Relaxed structures from a DFT study of C2H6 adsorbed on α-cristobalite SiO2(101) with 4.9 Si-CH3 per nm²

They can include metastable forms and reference structures, such as a clean host or a free molecule. Learned potentials proposed many of the starting structures, and made any amorphous part.

A slab (C10H38O56Si32), relaxed in r2SCAN+rVV10 with the first 40 atoms held:
136
Lattice="12.8567 0 0 -2.0524 12.6918 0 0 0 30" pbc="T T F"
H 7.08 2.814 5
H 3.353 5.987 5
H -0.375 9.16 5
H 8.755 12.333 5
H 1.73 0.184 5.474
H 10.859 3.357 5.474
H 7.132 6.53 5.474
H 3.405 9.703 5.474
O 5.86 1.102 6.332
O 2.133 4.275 6.332
O 11.262 7.448 6.332
O 7.535 10.621 6.332
Si 6.589 2.542 6.355
Si 2.862 5.715 6.355
Si -0.866 8.888 6.355
Si 8.264 12.061 6.355
Si 2.254 0.294 6.843
O 9.267 0.518 6.773
Si 11.383 3.467 6.843
O 5.539 3.691 6.773
Si 7.656 6.64 6.843
O 1.812 6.864 6.773
Si 3.929 9.813 6.843
O 10.941 10.037 6.773
O 0 2.816 6.898
O 9.129 5.989 6.898
O 5.402 9.162 6.898
O 1.675 12.335 6.898
Si 5.232 0.017 7.345
O 2.383 1.84 7.29
Si 1.505 3.19 7.345
O 11.512 5.013 7.29
Si 10.634 6.363 7.345
O 7.785 8.186 7.29
Si 6.907 9.536 7.345
O 4.058 11.358 7.29
O 7.806 2.577 7.414
O 4.078 5.75 7.414
O 0.351 8.923 7.414
O 9.48 12.096 7.414
Si 9.104 1.719 7.845
Si 5.375 4.893 7.84
Si 1.648 8.066 7.841
Si 10.777 11.239 7.84
O 10.408 2.673 7.865
O 6.68 5.846 7.865
O 2.954 9.018 7.865
O -0.774 12.191 7.865
O 5.272 0.632 8.841
O 1.552 3.816 8.838
O 10.668 6.978 8.843
O 6.956 10.148 8.841
O 8.903 1.128 9.332
O 5.162 4.29 9.318
O 1.435 7.469 9.322
O 10.561 10.638 9.319
Si 4.739 0.361 10.339
O 0.258 2.102 10.319
Si 1.011 3.531 10.33
Si 10.14 6.707 10.344
Si 6.417 9.883 10.338
O 9.39 5.278 10.371
O 5.662 8.459 10.371
O 1.939 11.624 10.37
O 5.383 11.053 10.742
Si 9.54 1.275 10.81
O 3.705 1.524 10.764
O 7.272 3.76 10.824
Si 5.81 4.444 10.786
O -0.025 4.688 10.77
O 3.55 6.938 10.817
Si 2.086 7.616 10.791
O 9.11 7.871 10.78
O -0.179 10.106 10.814
Si -1.641 10.791 10.785
O 11.005 0.599 10.859
O 5.969 5.997 11.213
O 2.236 9.166 11.233
O -1.481 12.344 11.212
Si 12.511 0.989 11.334
O 9.683 2.824 11.256
Si 5.038 7.323 11.346
Si 1.306 10.496 11.349
O 5.954 0.402 11.408
O 2.215 3.551 11.415
Si 8.756 4.157 11.358
O 11.359 6.739 11.41
O 7.627 9.919 11.415
O 8.566 0.513 11.85
O 4.834 3.702 11.835
O 1.12 6.858 11.837
O 10.245 10.049 11.838
Si 5.212 12.235 11.844
Si 3.542 2.72 11.853
Si -0.183 5.89 11.853
Si 8.946 9.076 11.859
C 12.502 1.611 13.068
C 8.654 4.751 13.101
C 4.957 7.871 13.106
C 1.207 11.069 13.101
H 11.689 2.329 13.185
H 7.853 5.488 13.185
H 4.125 8.564 13.24
H 0.356 11.743 13.215
H 0.575 2.118 13.33
H 9.576 5.223 13.444
H 5.866 8.375 13.435
H 2.1 11.603 13.425
C 5.001 11.545 13.537
C 3.395 2.085 13.575
C -0.357 5.27 13.578
C 8.777 8.463 13.587
H 4.173 10.837 13.574
H 2.617 1.329 13.68
H 11.68 4.56 13.687
H 7.973 7.736 13.698
H 12.34 0.798 13.778
H 8.422 3.923 13.774
H 4.786 7.012 13.759
H 1.054 10.219 13.77
H 5.907 11.016 13.839
H 4.343 1.635 13.876
H 0.563 4.768 13.885
H 9.708 7.985 13.901
H 8.097 12.348 14.185
H 3.177 2.9 14.269
H -0.53 6.101 14.265
H 8.583 9.296 14.267
H 4.81 12.331 14.271
H 8.438 1.424 14.656
H 10.044 2.126 14.762
C 9.983 0.003 15.208
C 9.373 1.397 15.219
H 7.277 11.972 15.7
H 8.89 12.676 15.729
H 9.164 1.734 16.236

A slab (C10H38O56Si32), relaxed in r2SCAN+rVV10 with the first 40 atoms held:
136
Lattice="12.8567 0 0 -2.0524 12.6918 0 0 0 30" pbc="T T F"
H 7.08 2.814 5
H 3.353 5.987 5
H -0.375 9.16 5
H 8.755 12.333 5
H 1.73 0.184 5.474
H 10.859 3.357 5.474
H 7.132 6.53 5.474
H 3.405 9.703 5.474
O 5.86 1.102 6.332
O 2.133 4.275 6.332
O 11.262 7.448 6.332
O 7.535 10.621 6.332
Si 6.589 2.542 6.355
Si 2.862 5.715 6.355
Si -0.866 8.888 6.355
Si 8.264 12.061 6.355
Si 2.254 0.294 6.843
O 9.267 0.518 6.773
Si 11.383 3.467 6.843
O 5.539 3.691 6.773
Si 7.656 6.64 6.843
O 1.812 6.864 6.773
Si 3.929 9.813 6.843
O 10.941 10.037 6.773
O 0 2.816 6.898
O 9.129 5.989 6.898
O 5.402 9.162 6.898
O 1.675 12.335 6.898
Si 5.232 0.017 7.345
O 2.383 1.84 7.29
Si 1.505 3.19 7.345
O 11.512 5.013 7.29
Si 10.634 6.363 7.345
O 7.785 8.186 7.29
Si 6.907 9.536 7.345
O 4.058 11.358 7.29
O 7.806 2.577 7.414
O 4.078 5.75 7.414
O 0.351 8.923 7.414
O 9.48 12.096 7.414
Si 9.103 1.72 7.841
Si 5.375 4.893 7.84
Si 1.649 8.065 7.845
Si 10.778 11.239 7.84
O 10.408 2.673 7.865
O 6.681 5.845 7.865
O 2.953 9.019 7.865
O -0.774 12.192 7.865
O 5.272 0.628 8.843
O 1.554 3.801 8.843
O 10.671 6.981 8.839
O 6.954 10.165 8.837
O 8.891 1.124 9.323
O 5.159 4.295 9.32
O 1.448 7.468 9.329
O 10.565 10.638 9.319
Si 4.735 0.368 10.342
Si 1.014 3.544 10.341
Si 10.137 6.715 10.337
O 5.65 8.457 10.314
Si 6.408 9.883 10.328
O 0.252 2.122 10.377
O 9.391 5.285 10.373
O 1.92 11.639 10.379
O -0.013 4.721 10.743
O 11.002 0.596 10.827
Si 9.538 1.275 10.793
O 3.712 1.545 10.757
O 7.272 3.767 10.818
Si 5.811 4.453 10.788
Si 2.084 7.624 10.806
O 9.103 7.879 10.759
O -0.186 10.109 10.832
Si -1.647 10.795 10.789
O 5.374 11.043 10.765
O 3.548 6.944 10.863
O 9.688 2.826 11.232
O 5.973 6.007 11.211
O 2.234 9.177 11.233
O -1.486 12.349 11.213
Si 5.054 7.343 11.333
O 5.95 0.397 11.413
Si 12.492 0.983 11.352
O 2.221 3.575 11.421
Si 8.758 4.156 11.351
O 11.355 6.761 11.401
O 7.609 9.901 11.415
Si 1.301 10.504 11.358
O 8.568 0.521 11.837
O 4.839 3.714 11.843
Si -0.193 5.903 11.843
O 10.228 10.057 11.835
Si 3.546 2.733 11.854
O 1.108 6.875 11.854
Si 8.939 9.072 11.85
Si 5.215 12.242 11.852
C 12.418 1.529 13.113
C 8.659 4.726 13.103
C 5.05 7.97 13.066
C 1.219 11.061 13.116
H 7.815 5.41 13.215
H 4.192 8.63 13.209
H 0.379 11.746 13.248
H 11.57 2.202 13.257
H 5.949 8.542 13.298
H 0.462 2.055 13.43
H 9.557 5.249 13.434
H 2.124 11.578 13.437
C -0.425 5.22 13.535
C 3.387 2.074 13.565
H 11.633 4.479 13.55
C 8.79 8.432 13.571
C 5.042 11.617 13.576
H 2.583 1.344 13.655
H 7.998 7.691 13.677
H 4.235 10.893 13.68
H 12.275 0.667 13.769
H 8.492 3.877 13.77
H 4.968 7.151 13.782
H 1.061 10.204 13.775
H 4.319 1.584 13.854
H 0.49 4.732 13.874
H 2.957 5.607 13.875
H 9.731 7.962 13.864
H 5.97 11.133 13.888
H 3.2 2.883 14.275
H -0.676 6.005 14.252
H 8.592 9.248 14.269
H 4.851 12.445 14.262
H 1.339 7.188 14.934
C 2.898 5.681 14.964
H 2.958 7.847 15.113
H 2.285 4.85 15.32
H 3.904 5.534 15.365
C 2.31 7.017 15.398
H 2.178 7.06 16.481

A slab (C10H38O56Si32), relaxed in r2SCAN+rVV10 with the first 40 atoms held:
136
Lattice="12.8567 0 0 -2.0524 12.6918 0 0 0 30" pbc="T T F"
H 7.08 2.814 5
H 3.353 5.987 5
H -0.375 9.16 5
H 8.755 12.333 5
H 1.73 0.184 5.474
H 10.859 3.357 5.474
H 7.132 6.53 5.474
H 3.405 9.703 5.474
O 5.86 1.102 6.332
O 2.133 4.275 6.332
O 11.262 7.448 6.332
O 7.535 10.621 6.332
Si 6.589 2.542 6.355
Si 2.862 5.715 6.355
Si -0.866 8.888 6.355
Si 8.264 12.061 6.355
Si 2.254 0.294 6.843
O 9.267 0.518 6.773
Si 11.383 3.467 6.843
O 5.539 3.691 6.773
Si 7.656 6.64 6.843
O 1.812 6.864 6.773
Si 3.929 9.813 6.843
O 10.941 10.037 6.773
O 0 2.816 6.898
O 9.129 5.989 6.898
O 5.402 9.162 6.898
O 1.675 12.335 6.898
Si 5.232 0.017 7.345
O 2.383 1.84 7.29
Si 1.505 3.19 7.345
O 11.512 5.013 7.29
Si 10.634 6.363 7.345
O 7.785 8.186 7.29
Si 6.907 9.536 7.345
O 4.058 11.358 7.29
O 7.806 2.577 7.414
O 4.078 5.75 7.414
O 0.351 8.923 7.414
O 9.48 12.096 7.414
Si 9.103 1.72 7.84
Si 5.375 4.893 7.841
Si 1.648 8.066 7.84
Si 10.778 11.238 7.845
O 10.408 2.672 7.866
O 6.681 5.846 7.865
O 2.954 9.017 7.865
O -0.774 12.192 7.865
O 5.28 0.645 8.837
O 1.539 3.802 8.844
O 10.684 6.974 8.841
O 6.946 10.152 8.841
O 8.89 1.116 9.318
O 5.162 4.297 9.322
O 1.431 7.466 9.319
O 10.578 10.646 9.332
Si 4.736 0.359 10.329
Si 1.01 3.536 10.345
Si 10.145 6.712 10.338
Si 6.412 9.882 10.338
O 1.929 11.623 10.313
O 0.255 2.11 10.378
O 9.388 5.288 10.375
O 5.666 8.452 10.37
O 9.111 7.884 10.739
O 10.998 0.587 10.828
Si 9.537 1.271 10.787
O 3.7 1.516 10.769
O 7.277 3.766 10.819
Si 5.812 4.444 10.791
O -0.018 4.704 10.775
O 3.547 6.935 10.814
Si 2.086 7.621 10.785
Si -1.643 10.793 10.809
O 5.377 11.044 10.763
O -0.178 10.117 10.86
O 9.696 2.824 11.213
O 5.961 5.994 11.234
O 2.246 9.174 11.211
Si 8.765 4.151 11.348
Si 5.032 7.324 11.349
Si 1.329 10.511 11.331
O -1.497 12.344 11.251
O 5.938 0.377 11.415
Si 12.483 0.983 11.361
O 2.228 3.567 11.411
O 11.354 6.748 11.416
O 7.628 9.924 11.406
O 8.557 0.531 11.834
O 4.846 3.685 11.836
O 1.115 6.88 11.84
Si 8.938 9.064 11.842
Si 3.543 2.718 11.853
Si -0.183 5.905 11.858
O 10.239 10.035 11.851
Si 5.215 12.239 11.852
C 12.387 1.561 13.11
C 8.684 4.694 13.109
C 4.931 7.898 13.101
C 1.322 11.14 13.063
H 11.571 2.28 13.212
H 7.847 5.381 13.248
H 4.079 8.571 13.214
H 0.5 11.848 13.182
H 2.246 11.66 13.316
H 0.446 2.048 13.447
H 9.591 5.203 13.438
H 5.824 8.433 13.426
C 8.718 8.369 13.532
C 3.369 2.097 13.578
C -0.351 5.283 13.583
H 7.894 7.656 13.556
C 5.067 11.603 13.574
H 2.551 1.385 13.686
H 11.703 4.553 13.688
H 4.289 10.848 13.678
H 12.181 0.721 13.777
H 8.52 3.832 13.76
H 4.777 7.048 13.77
H 9.624 7.843 13.839
H 1.175 10.328 13.777
H 4.291 1.599 13.886
H 0.581 4.804 13.893
H 6.016 11.152 13.874
H -0.978 9.094 14.08
H 3.191 2.928 14.264
H -0.547 6.111 14.269
H 8.515 9.15 14.267
H 4.85 12.418 14.269
H 10.182 10.809 14.754
H -1.069 11.514 14.853
C -1.103 9.361 15.132
C -1.719 10.746 15.276
H 11.123 8.599 15.595
H -0.124 9.308 15.612
H 10.967 10.999 16.324

A slab (C10H38O56Si32), relaxed in r2SCAN+rVV10 with the first 40 atoms held:
136
Lattice="12.8567 0 0 -2.0524 12.6918 0 0 0 30" pbc="T T F"
H 7.08 2.814 5
H 3.353 5.987 5
H -0.375 9.16 5
H 8.755 12.333 5
H 1.73 0.184 5.474
H 10.859 3.357 5.474
H 7.132 6.53 5.474
H 3.405 9.703 5.474
O 5.86 1.102 6.332
O 2.133 4.275 6.332
O 11.262 7.448 6.332
O 7.535 10.621 6.332
Si 6.589 2.542 6.355
Si 2.862 5.715 6.355
Si -0.866 8.888 6.355
Si 8.264 12.061 6.355
Si 2.254 0.294 6.843
O 9.267 0.518 6.773
Si 11.383 3.467 6.843
O 5.539 3.691 6.773
Si 7.656 6.64 6.843
O 1.812 6.864 6.773
Si 3.929 9.813 6.843
O 10.941 10.037 6.773
O 0 2.816 6.898
O 9.129 5.989 6.898
O 5.402 9.162 6.898
O 1.675 12.335 6.898
Si 5.232 0.017 7.345
O 2.383 1.84 7.29
Si 1.505 3.19 7.345
O 11.512 5.013 7.29
Si 10.634 6.363 7.345
O 7.785 8.186 7.29
Si 6.907 9.536 7.345
O 4.058 11.358 7.29
O 7.806 2.577 7.414
O 4.078 5.75 7.414
O 0.351 8.923 7.414
O 9.48 12.096 7.414
Si 9.103 1.719 7.841
Si 5.376 4.893 7.84
Si 1.649 8.066 7.841
Si 10.777 11.239 7.84
O 10.408 2.672 7.865
O 6.68 5.846 7.865
O 2.954 9.019 7.865
O -0.774 12.191 7.865
O 5.274 0.634 8.841
O 1.548 3.807 8.841
O 10.679 6.977 8.842
O 6.953 10.154 8.841
O 8.891 1.119 9.321
O 5.164 4.29 9.319
O 1.439 7.472 9.323
O 10.561 10.639 9.319
Si 4.749 0.352 10.34
Si 1.019 3.526 10.34
Si 10.151 6.699 10.342
Si 6.426 9.872 10.34
O 0.271 2.097 10.356
O 9.402 5.271 10.363
O 5.68 8.442 10.353
O 1.954 11.611 10.356
O 11.01 0.584 10.813
Si 9.546 1.264 10.789
O 3.709 1.506 10.779
O 7.284 3.756 10.813
Si 5.819 4.435 10.786
O -0.018 4.682 10.776
O 3.558 6.938 10.816
Si 2.092 7.614 10.791
O 9.116 7.859 10.773
O -0.173 10.105 10.802
Si -1.637 10.785 10.784
O 5.388 11.029 10.775
O 9.699 2.814 11.227
O 5.972 5.986 11.224
O 2.237 9.161 11.246
O -1.483 12.335 11.223
Si 12.498 0.973 11.341
Si 8.771 4.144 11.344
Si 5.05 7.319 11.338
Si 1.311 10.495 11.341
O 5.964 0.386 11.409
O 2.235 3.557 11.41
O 11.365 6.731 11.413
O 7.639 9.903 11.413
O 8.581 0.509 11.839
O 4.853 3.682 11.835
O 1.128 6.851 11.835
O 10.257 10.032 11.837
Si 3.551 2.713 11.857
Si -0.175 5.885 11.858
Si 8.957 9.061 11.856
Si 5.227 12.232 11.856
C 12.414 1.551 13.091
C 8.685 4.717 13.096
C 4.971 7.901 13.086
C 1.196 11.094 13.081
H 0.428 11.867 13.144
H 11.59 2.258 13.203
H 7.857 5.42 13.21
H 4.191 8.658 13.183
H 0.47 2.05 13.415
H 9.597 5.219 13.421
H 5.908 8.343 13.427
H 2.131 11.518 13.45
C 3.383 2.099 13.584
C -0.339 5.265 13.584
C 8.796 8.433 13.58
C 5.05 11.605 13.578
H 2.565 1.39 13.701
H 11.711 4.541 13.694
H 8.004 7.692 13.683
H 0.904 10.277 13.744
H 4.236 10.886 13.679
H 12.227 0.709 13.761
H 8.502 3.872 13.763
H 4.718 7.073 13.753
H 4.306 1.599 13.887
H 0.592 4.78 13.887
H 9.735 7.963 13.884
H 5.973 11.109 13.887
H 1.962 8.028 14.17
H 3.214 2.933 14.27
H -0.522 6.093 14.272
H 8.593 9.253 14.271
H 4.865 12.429 14.271
C 1.855 8 15.256
H 0.808 8.209 15.487
H 2.062 6.977 15.576
H 2.571 10.018 15.632
H 3.828 8.789 15.714
C 2.781 8.994 15.945
H 2.669 8.955 17.03
